Relaxed structures: P4/mbm Hf3Ge2(111) on C2/m CuAl(10-1)

2 cells of Hf3Ge2(111) on 3 of CuAl(10-1), with [1-10] along [101]; the film is strained by −2.1% and −2.3% in the plane and +1.6% along its normal. The learned potential PET-MAD placed the film on the substrate, for up to three pairs of terminations. DFT then relaxed up to 6 Å on each side of the interface, with the rest of the substrate held and the rest of the film rigid, and the same atoms of each slab alone.

The interface (60 Al, 60 Cu, 32 Ge and 48 Hf atoms), relaxed in r2SCAN+rVV10:
200
Lattice="0 9.7954 0 -12.1865 0 0 0 0 38.4" pbc="T T F"
Cu -10.156 6.043 6.604
Cu -6.094 6.043 6.604
Cu -2.032 6.043 6.604
Al -10.156 8.544 7.115
Al -6.094 8.544 7.115
Al -2.032 8.544 7.115
Al -8.125 4.831 7.297
Al -4.063 4.831 7.297
Al -0.001 4.831 7.297
Cu -8.124 7.257 7.409
Cu -4.062 7.257 7.409
Cu 0 7.257 7.409
Cu -8.125 9.779 7.657
Cu -4.063 9.779 7.657
Cu -0.001 9.779 7.657
Cu -8.124 2.511 7.892
Cu -4.062 2.511 7.892
Cu 0 2.511 7.892
Al -10.155 1.268 8.258
Al -6.093 1.268 8.258
Al -2.03 1.268 8.258
Cu -10.156 3.859 8.479
Cu -6.094 3.859 8.479
Cu -2.032 3.859 8.479
Al -10.156 6.321 8.958
Al -6.094 6.321 8.958
Al -2.032 6.321 8.958
Al -8.126 8.22 9.62
Al -4.064 8.22 9.62
Al -0.001 8.22 9.62
Cu -8.125 1.043 9.903
Cu -4.063 1.043 9.903
Cu -0.001 1.043 9.903
Al -8.124 3.772 10.074
Al -4.062 3.772 10.074
Al 0 3.772 10.074
Cu -10.156 2.398 10.75
Cu -6.094 2.398 10.75
Cu -2.032 2.398 10.75
Al -10.155 0.008 10.874
Al -6.092 0.008 10.874
Al -2.03 0.008 10.874
Cu -10.157 4.889 10.959
Cu -6.095 4.889 10.959
Cu -2.033 4.889 10.959
Cu -10.156 7.441 11.126
Cu -6.093 7.441 11.126
Cu -2.031 7.441 11.126
Al -8.124 6.117 11.715
Al -4.062 6.117 11.715
Al 0 6.117 11.715
Cu -8.124 8.748 12.026
Cu -4.062 8.748 12.026
Cu 0 8.748 12.026
Al -8.124 1.545 12.237
Al -4.062 1.545 12.237
Al 0 1.545 12.237
Al -10.155 3.388 12.999
Al -6.093 3.388 12.999
Al -2.031 3.388 12.999
Cu -10.155 5.981 13.21
Cu -6.093 5.981 13.21
Cu -2.031 5.981 13.21
Al -10.155 8.611 13.521
Al -6.093 8.611 13.521
Al -2.031 8.611 13.521
Cu -12.176 7.291 14.191
Cu -4.059 7.304 14.16
Cu -8.153 0.03 14.3
Cu -4.04 0.018 14.296
Cu -0.011 0.05 14.303
Al -4.021 4.944 14.308
Al -0.007 4.934 14.345
Al -8.148 4.967 14.284
Cu -8.137 7.337 14.252
Cu -8.12 2.562 14.45
Cu -4.082 2.554 14.447
Cu -12.176 2.557 14.467
Al -6.101 1.153 14.956
Al -2.048 1.232 15.129
Al -10.155 1.232 15.163
Cu -6.069 4.051 15.279
Cu -2.012 3.843 15.424
Cu -10.168 3.896 15.363
Al -6.093 6.533 15.643
Al -2.059 6.451 15.648
Al -10.152 6.566 15.726
Al -0.153 8.37 16.327
Al -4.032 8.342 16.427
Cu -4.009 1.034 16.59
Cu -8.128 1.145 16.636
Cu -0.061 1.07 16.614
Al -8.11 8.329 16.565
Al -8.123 3.756 16.762
Al -4.002 3.744 16.896
Cu -5.995 2.397 17.02
Al -12.135 3.661 16.974
Cu -10.084 4.938 17.57
Al -10.088 0.042 17.694
Cu -5.977 4.937 17.672
Cu -2.092 4.984 17.699
Al -6.182 0.055 17.8
Cu -2.046 2.445 17.759
Cu -6.086 7.477 17.837
Cu -2.027 7.51 17.809
Al -2.127 0.078 18.21
Cu -10.027 7.389 18.239
Al -0.029 6.128 18.378
Al -4.032 6.42 18.494
Al -7.979 5.952 18.572
Cu -9.618 2.372 18.679
Cu -12.156 8.589 18.688
Al -12.059 1.587 18.946
Al -4.359 1.726 18.918
Al -7.017 3.041 19.002
Cu -4.226 8.896 18.972
Cu -7.912 8.255 19.388
Al -7.882 0.801 19.72
Al -10.79 4.303 19.735
Al -1.3 3.881 19.751
Hf -4.147 4.319 20.207
Hf -10.242 9.479 20.481
Ge -0.726 9.557 20.71
Ge -6.851 4.685 20.752
Hf -5.743 7.087 20.812
Hf -2.662 7.688 21.006
Hf -2.695 1.484 21.183
Hf -11.897 7.003 21.185
Hf -8.826 6.383 21.324
Hf -5.884 2.113 21.407
Hf -8.8 2.885 21.405
Hf -11.918 2.215 21.575
Ge -4.777 9.452 21.739
Ge -10.89 4.648 22.177
Hf -7.456 9.415 22.324
Hf -1.402 4.62 22.433
Ge -3.85 5.9 22.634
Ge -3.818 3.32 22.811
Ge -9.866 0.953 22.892
Ge -9.938 8.203 22.86
Hf -6.203 4.625 23.345
Hf -0.137 9.467 23.347
Ge -2.832 9.463 23.499
Ge -8.861 4.614 23.636
Hf -4.895 7.797 24.23
Hf -4.866 1.345 24.298
Hf -7.891 2.145 24.323
Hf -1.824 2.138 24.275
Hf -1.86 7.035 24.287
Hf -10.948 2.912 24.377
Hf -10.984 6.289 24.375
Hf -7.955 7.057 24.372
Ge -6.956 9.485 25.014
Ge -0.882 4.594 25.064
Hf -3.532 4.612 25.312
Hf -9.614 9.479 25.374
Ge -12.05 0.963 25.84
Ge -5.932 3.314 25.827
Ge -5.942 5.886 25.822
Ge -12.058 8.214 25.848
Hf -8.358 4.59 26.306
Hf -2.265 9.488 26.306
Ge -11.011 4.588 26.586
Ge -4.918 9.486 26.586
Hf -6.997 1.349 27.334
Hf -10.05 2.138 27.313
Hf -3.957 2.141 27.311
Hf -0.904 2.931 27.334
Hf -0.904 6.247 27.334
Hf -10.05 7.039 27.311
Hf -3.956 7.035 27.313
Hf -6.997 7.829 27.334
Ge -2.979 4.588 28.055
Ge -9.072 9.485 28.055
Hf -5.638 4.588 28.351
Hf -11.732 9.486 28.351
Ge -1.973 0.973 28.811
Ge -8.067 3.304 28.811
Ge -8.066 5.871 28.811
Ge -1.974 8.202 28.811
Hf -10.541 4.59 29.226
Hf -4.448 9.488 29.226
Ge -1.028 4.587 29.815
Ge -7.121 9.484 29.815
Hf -9.236 1.417 30.307
Hf -3.146 2.858 30.304
Hf -3.143 6.315 30.307
Hf -9.239 7.756 30.304
Hf -12.169 2.139 30.396
Hf -6.074 2.138 30.395
Hf -12.168 7.036 30.395
Hf -6.076 7.037 30.396
Hf -7.855 4.585 31.246
Ge -5.133 4.588 31.164
Ge -11.226 9.485 31.164
Hf -1.762 9.482 31.246
Ge -4.11 0.907 31.877
Ge -10.209 3.377 31.867
Ge -10.204 5.805 31.877
Ge -4.116 8.274 31.867

The strained slab of P4/mbm Hf3Ge2(111) alone (32 Ge and 48 Hf atoms), relaxed in r2SCAN+rVV10:
80
Lattice="0 9.7954 0 -12.1865 0 0 0 0 25.6" pbc="T T F"
Ge -6.849 4.597 7.087
Hf -4.054 4.597 7.121
Hf -10.146 9.495 7.121
Ge -0.755 9.495 7.087
Hf -2.724 1.452 8.021
Hf -11.973 2.114 7.992
Hf -5.88 2.182 7.992
Hf -8.818 2.845 8.021
Hf -8.818 6.349 8.021
Hf -5.88 7.012 7.992
Hf -11.973 7.08 7.992
Hf -2.724 7.744 8.021
Ge -10.948 4.597 8.338
Ge -4.855 9.495 8.338
Hf -1.452 4.598 8.992
Hf -7.545 9.495 8.992
Ge -9.96 0.975 9.509
Ge -3.867 3.322 9.509
Ge -3.867 5.873 9.509
Ge -9.96 8.22 9.509
Hf -6.303 4.597 9.943
Hf -0.21 9.495 9.943
Ge -8.973 4.597 10.219
Ge -2.88 9.495 10.219
Hf -4.927 1.355 10.931
Hf -11.02 2.942 10.931
Hf -11.02 6.253 10.931
Hf -4.927 7.84 10.931
Hf -1.858 2.147 10.957
Hf -7.951 2.151 10.958
Hf -7.951 7.044 10.957
Hf -1.858 7.048 10.958
Ge -0.907 4.597 11.665
Ge -7.001 9.495 11.665
Hf -3.546 4.597 12.006
Hf -9.639 9.495 12.006
Ge -12.058 0.978 12.462
Ge -5.965 3.32 12.462
Ge -5.965 5.875 12.462
Ge -12.059 8.218 12.462
Hf -8.38 4.598 12.934
Hf -2.287 9.496 12.934
Ge -11.033 4.597 13.214
Ge -4.94 9.495 13.214
Hf -10.072 2.146 13.941
Hf -3.979 2.15 13.939
Hf -10.072 7.048 13.939
Hf -3.978 7.044 13.941
Hf -7.019 1.358 13.962
Hf -0.926 2.94 13.963
Hf -0.926 6.255 13.962
Hf -7.02 7.837 13.963
Ge -3.001 4.596 14.683
Ge -9.095 9.494 14.683
Hf -5.661 4.596 14.979
Hf -11.754 9.494 14.979
Ge -1.995 0.982 15.439
Ge -8.089 3.313 15.439
Ge -8.088 5.879 15.439
Ge -1.996 8.21 15.439
Hf -10.563 4.599 15.854
Hf -4.47 9.496 15.854
Ge -1.05 4.595 16.443
Ge -7.143 9.493 16.443
Hf -9.259 1.425 16.935
Hf -3.168 2.867 16.932
Hf -3.165 6.323 16.935
Hf -9.261 7.764 16.932
Hf -6.097 2.147 17.023
Hf -0.005 2.147 17.024
Hf -6.098 7.045 17.024
Hf -0.003 7.044 17.023
Ge -5.155 4.596 17.792
Ge -11.248 9.494 17.792
Hf -7.877 4.593 17.875
Hf -1.784 9.491 17.875
Ge -4.132 0.915 18.505
Ge -10.232 3.385 18.495
Ge -10.226 5.813 18.505
Ge -4.138 8.283 18.495

The interface (60 Al, 60 Cu, 32 Ge and 48 Hf atoms), relaxed in r2SCAN+rVV10:
200
Lattice="0 9.7954 0 -12.1865 0 0 0 0 38.4" pbc="T T F"
Al -10.16 6.399 6.51
Al -6.098 6.399 6.51
Al -2.036 6.399 6.51
Al -8.126 8.195 6.995
Al -4.064 8.195 6.995
Al -0.001 8.195 6.995
Cu -8.126 1.003 7.345
Cu -4.063 1.003 7.345
Cu -0.001 1.003 7.345
Al -8.126 3.604 7.757
Al -4.064 3.604 7.757
Al -0.002 3.604 7.757
Al -10.157 9.722 8.091
Al -6.095 9.722 8.091
Al -2.033 9.722 8.091
Cu -10.156 2.321 8.238
Cu -6.094 2.321 8.238
Cu -2.032 2.321 8.238
Cu -10.157 4.835 8.388
Cu -6.095 4.835 8.388
Cu -2.033 4.835 8.388
Cu -10.158 7.428 8.715
Cu -6.096 7.428 8.715
Cu -2.034 7.428 8.715
Al -8.125 6.081 9.13
Al -4.063 6.081 9.13
Al -0.001 6.081 9.13
Cu -8.126 8.745 9.486
Cu -4.064 8.745 9.486
Cu -0.001 8.745 9.486
Al -8.126 1.45 9.725
Al -4.064 1.45 9.725
Al -0.002 1.45 9.725
Al -10.156 3.339 10.44
Al -6.094 3.339 10.44
Al -2.032 3.339 10.44
Cu -10.156 5.925 10.719
Cu -6.094 5.925 10.719
Cu -2.031 5.925 10.719
Al -10.155 8.65 10.982
Al -6.093 8.65 10.982
Al -2.031 8.65 10.982
Cu -8.126 7.272 11.624
Cu -4.063 7.272 11.624
Cu -0.001 7.272 11.624
Cu -8.126 0.006 11.803
Cu -4.064 0.006 11.803
Cu -0.002 0.006 11.803
Al -8.123 4.898 11.765
Al -4.061 4.898 11.765
Al 0.001 4.898 11.765
Cu -8.124 2.539 11.886
Cu -4.062 2.539 11.886
Cu 0 2.539 11.886
Al -10.155 1.212 12.569
Al -6.093 1.212 12.569
Al -2.031 1.212 12.569
Cu -10.155 3.843 12.88
Cu -6.093 3.843 12.88
Cu -2.031 3.843 12.88
Al -10.155 6.436 13.091
Al -6.093 6.436 13.091
Al -2.031 6.436 13.091
Al -8.124 8.278 13.852
Al -4.062 8.278 13.852
Al 0 8.278 13.852
Cu -8.124 1.076 14.064
Cu -4.062 1.076 14.064
Cu 0 1.076 14.064
Al -12.184 3.729 14.369
Al -8.117 3.749 14.406
Al -4.064 3.748 14.408
Cu -10.14 2.397 14.975
Cu -6.09 2.382 14.965
Cu -2.042 2.365 14.957
Cu -10.164 4.968 15.128
Cu -2.049 4.987 15.093
Cu -6.084 4.968 15.182
Al -10.132 9.781 15.156
Al -6.093 0.022 15.32
Al -2.032 0.005 15.304
Cu -10.19 7.425 15.312
Cu -6.067 7.421 15.367
Cu -2.047 7.424 15.402
Al -8.142 6.145 16.092
Al -4.038 6.105 16.221
Al -0.029 6.068 16.168
Cu -8.123 8.749 16.278
Cu -4.089 8.752 16.32
Al -12.064 1.364 16.381
Al -8.155 1.597 16.427
Cu -12.168 8.648 16.363
Al -4.064 1.617 16.505
Al -1.48 3.619 16.928
Al -6.139 3.439 17.13
Al -10.061 3.585 17.166
Cu -6.094 5.996 17.613
Cu -10.202 6.14 17.559
Cu -2.016 5.934 17.755
Al -2.064 8.443 17.908
Al -10.148 8.675 17.882
Al -5.93 8.521 18.093
Cu -11.905 2.57 18.261
Cu -8.018 0.146 18.408
Al -1.926 1.361 18.375
Cu -8.089 7.454 18.441
Cu -4.029 0.16 18.582
Cu -8.145 2.653 18.564
Cu -4.235 2.662 18.725
Cu -12.136 0.017 18.752
Al -8.316 5.078 18.757
Cu -12.161 7.327 18.79
Al -12.139 4.884 18.954
Cu -2.115 3.752 19.168
Al -3.998 5.345 19.185
Al -6.23 1.516 19.423
Cu -6.195 4.136 19.355
Al -9.94 1.127 19.56
Cu -10.107 3.538 19.714
Cu -3.833 7.801 19.659
Hf -6.253 6.674 20.43
Hf -0.179 2.154 20.664
Ge -8.979 6.83 20.67
Ge -2.866 1.977 20.757
Hf -1.798 9.279 20.936
Hf -7.897 9.308 21.084
Hf -10.918 8.672 21.182
Hf -4.758 0.112 21.355
Hf -4.834 3.65 21.497
Hf -8.042 4.317 21.47
Hf -1.925 4.492 21.631
Hf -10.973 5.218 21.558
Ge -0.864 6.948 21.893
Ge -6.949 1.885 22.019
Hf -9.657 1.919 22.427
Hf -3.552 6.9 22.387
Ge -6.02 8.133 22.847
Ge -12.078 0.623 22.869
Ge -5.981 5.573 22.937
Ge -12.047 3.271 23.041
Hf -2.285 1.941 23.411
Hf -8.401 6.866 23.382
Ge -4.962 1.914 23.683
Ge -11.076 6.935 23.678
Hf -7.04 0.261 24.389
Hf -7.021 3.607 24.398
Hf -10.063 4.438 24.432
Hf -3.96 4.403 24.38
Hf -0.931 5.242 24.432
Hf -0.971 8.55 24.399
Hf -10.102 9.327 24.424
Hf -4.026 9.287 24.429
Ge -9.12 1.961 25.102
Ge -3.045 6.863 25.094
Hf -11.773 1.935 25.445
Hf -5.687 6.869 25.428
Ge -2.017 0.683 25.918
Ge -2.001 3.241 25.916
Ge -8.092 5.587 25.906
Ge -8.106 8.138 25.912
Hf -4.42 1.967 26.389
Hf -10.513 6.865 26.389
Ge -7.073 1.966 26.67
Ge -0.98 6.863 26.67
Hf -9.153 0.309 27.418
Hf -9.153 3.624 27.417
Hf -6.113 4.417 27.395
Hf -0.018 4.413 27.396
Hf -3.06 5.206 27.418
Hf -3.059 8.522 27.417
Hf -6.112 9.311 27.396
Hf -0.019 9.314 27.395
Ge -11.228 1.965 28.139
Ge -5.135 6.863 28.139
Hf -1.701 1.965 28.434
Hf -7.794 6.863 28.434
Ge -4.13 0.682 28.894
Ge -4.128 3.248 28.895
Ge -10.223 5.579 28.894
Ge -10.222 8.146 28.895
Hf -6.603 1.968 29.31
Hf -0.51 6.865 29.31
Ge -9.276 1.964 29.898
Ge -3.183 6.862 29.898
Hf -11.395 0.236 30.388
Hf -11.392 3.692 30.39
Hf -5.301 5.133 30.388
Hf -5.299 8.59 30.39
Hf -8.23 4.413 30.478
Hf -2.138 4.414 30.479
Hf -8.231 9.312 30.479
Hf -2.137 9.311 30.478
Ge -1.195 1.965 31.247
Ge -7.288 6.863 31.247
Hf -3.917 1.962 31.33
Hf -10.01 6.86 31.33
Ge -6.272 0.754 31.951
Ge -6.266 3.182 31.96
Ge -0.178 5.652 31.951
Ge -0.172 8.08 31.96

The interface (60 Al, 60 Cu, 32 Ge and 48 Hf atoms), relaxed in r2SCAN+rVV10:
200
Lattice="0 9.7954 0 -12.1865 0 0 0 0 38.4" pbc="T T F"
Al -8.126 8.262 6.636
Al -4.064 8.262 6.636
Al -0.002 8.262 6.636
Cu -8.126 1.041 6.889
Cu -4.063 1.041 6.889
Cu -0.001 1.041 6.889
Al -8.124 3.603 7.396
Al -4.062 3.603 7.396
Al 0 3.603 7.396
Al -10.156 9.745 7.654
Al -6.094 9.745 7.654
Al -2.032 9.745 7.654
Cu -10.156 2.34 7.763
Cu -6.093 2.34 7.763
Cu -2.031 2.34 7.763
Cu -10.156 4.844 7.975
Cu -6.094 4.844 7.975
Cu -2.031 4.844 7.975
Cu -10.156 7.388 7.968
Cu -6.094 7.388 7.968
Cu -2.032 7.388 7.968
Al -8.124 6.134 8.575
Al -4.062 6.134 8.575
Al 0 6.134 8.575
Cu -8.125 8.735 9.046
Cu -4.063 8.735 9.046
Cu -0.001 8.735 9.046
Al -8.124 1.433 9.277
Al -4.062 1.433 9.277
Al 0 1.433 9.277
Al -10.156 3.332 9.975
Al -6.093 3.332 9.975
Al -2.031 3.332 9.975
Cu -10.156 5.993 10.184
Cu -6.094 5.993 10.184
Cu -2.032 5.993 10.184
Al -10.156 8.627 10.476
Al -6.094 8.627 10.476
Al -2.032 8.627 10.476
Cu -8.126 7.27 11.149
Cu -4.063 7.27 11.149
Cu -0.001 7.27 11.149
Al -8.123 4.902 11.218
Al -4.061 4.902 11.218
Al 0.001 4.902 11.218
Cu -8.127 9.794 11.325
Cu -4.064 9.794 11.325
Cu -0.002 9.794 11.325
Cu -8.125 2.54 11.463
Cu -4.063 2.54 11.463
Cu -0.001 2.54 11.463
Al -10.155 1.212 12.072
Al -6.093 1.212 12.072
Al -2.031 1.212 12.072
Cu -10.155 3.843 12.383
Cu -6.093 3.843 12.383
Cu -2.031 3.843 12.383
Al -10.155 6.436 12.594
Al -6.093 6.436 12.594
Al -2.031 6.436 12.594
Al -8.124 8.278 13.356
Al -4.062 8.278 13.356
Al 0 8.278 13.356
Cu -8.124 1.076 13.567
Cu -4.062 1.076 13.567
Cu 0 1.076 13.567
Al -8.124 3.706 13.877
Al -4.062 3.706 13.877
Al 0 3.706 13.877
Cu -10.13 2.371 14.499
Cu -6.093 2.392 14.553
Cu -2.046 2.408 14.563
Cu -10.181 4.907 14.641
Cu -6.096 4.897 14.584
Al -6.103 0.038 14.686
Cu -2.023 4.957 14.658
Al -10.155 9.79 14.663
Al -2.013 0.047 14.75
Cu -10.21 7.44 14.787
Cu -6.106 7.466 14.794
Cu -1.995 7.459 14.863
Al -8.131 6.103 15.336
Al -4.052 6.204 15.294
Al -0.026 6.09 15.611
Cu -8.183 8.667 15.834
Cu -0.015 8.781 15.839
Cu -4.037 8.851 15.763
Al -8.143 1.435 16.012
Al -12.107 1.489 15.997
Al -4.033 1.61 16.148
Al -10.104 3.436 16.736
Al -1.604 3.612 16.657
Al -6.201 3.305 16.843
Cu -6.154 5.92 16.756
Cu -10.062 6.02 16.82
Cu -1.986 6.058 17.234
Al -6.115 8.675 17.18
Al -10.194 8.688 17.336
Al -2.024 8.593 17.47
Al -4.065 4.752 17.556
Cu -4.218 7.259 17.646
Cu -11.973 2.684 17.98
Al -8.156 4.799 18.03
Cu -12.126 7.341 17.952
Cu -7.908 7.209 18.113
Cu -8.189 2.424 18.152
Cu -8.198 9.68 18.249
Cu -4.039 9.738 18.338
Al -2 1.474 18.388
Cu -12.163 0.089 18.495
Cu -4.267 2.522 18.48
Al -6.191 1.03 18.813
Al -0.057 5.04 18.86
Cu -2.284 4.166 18.984
Al -5.932 5.725 19.094
Al -10.091 6.502 19.069
Al -10.073 1.353 19.184
Cu -6.412 3.341 19.541
Cu -10.008 3.871 19.456
Al -3.219 6.644 19.68
Hf -5.808 8.203 20.107
Hf -0.137 2.586 20.475
Ge -8.633 7.755 20.551
Ge -2.793 2.593 20.669
Hf -1.912 0.015 20.953
Hf -7.908 5.184 21.05
Hf -7.918 0.446 21.131
Hf -10.905 9.199 21.091
Hf -4.849 1.076 21.254
Hf -4.652 4.471 21.257
Hf -1.77 5.068 21.502
Hf -10.863 5.741 21.481
Ge -0.755 7.529 21.833
Ge -6.924 2.81 21.933
Hf -9.616 2.706 22.259
Hf -3.419 7.589 22.394
Ge -11.988 1.271 22.743
Ge -5.902 6.373 22.683
Ge -5.904 8.928 22.767
Ge -12.02 3.87 22.923
Hf -8.311 7.609 23.247
Hf -2.228 2.61 23.314
Ge -10.984 7.615 23.548
Ge -4.903 2.734 23.552
Hf -6.964 4.431 24.237
Hf -3.909 5.163 24.248
Hf -10.005 0.243 24.263
Hf -3.967 0.257 24.325
Hf -6.978 1.052 24.253
Hf -10.042 5.134 24.347
Hf -0.869 5.94 24.308
Hf -0.915 9.239 24.261
Ge -9.05 2.702 24.958
Ge -2.987 7.598 25.033
Hf -11.701 2.638 25.33
Hf -5.637 7.603 25.281
Ge -1.947 1.403 25.798
Ge -1.944 3.965 25.792
Ge -8.046 6.334 25.779
Ge -8.035 8.888 25.776
Hf -4.357 2.704 26.264
Hf -10.451 7.602 26.264
Ge -7.01 2.702 26.544
Ge -0.917 7.6 26.544
Hf -12.143 0.255 27.269
Hf -6.049 0.252 27.271
Hf -9.09 1.045 27.292
Hf -9.09 4.361 27.291
Hf -12.143 5.149 27.271
Hf -6.05 5.153 27.269
Hf -2.997 5.943 27.292
Hf -2.997 9.258 27.291
Ge -11.165 2.702 28.013
Ge -5.072 7.599 28.013
Hf -1.638 2.702 28.308
Hf -7.731 7.6 28.308
Ge -4.067 1.418 28.768
Ge -4.066 3.985 28.768
Ge -10.16 6.316 28.768
Ge -10.159 8.882 28.768
Hf -6.541 2.704 29.184
Hf -0.447 7.602 29.184
Ge -9.214 2.7 29.772
Ge -3.12 7.598 29.772
Hf -11.332 0.972 30.262
Hf -11.329 4.428 30.264
Hf -5.239 5.87 30.262
Hf -5.236 9.326 30.264
Hf -8.169 0.253 30.353
Hf -2.074 0.252 30.352
Hf -8.167 5.15 30.352
Hf -2.075 5.151 30.353
Ge -1.132 2.702 31.121
Ge -7.226 7.599 31.121
Hf -3.854 2.699 31.204
Hf -9.948 7.596 31.204
Ge -6.209 1.49 31.825
Ge -6.203 3.918 31.834
Ge -0.116 6.388 31.825
Ge -0.11 8.816 31.834
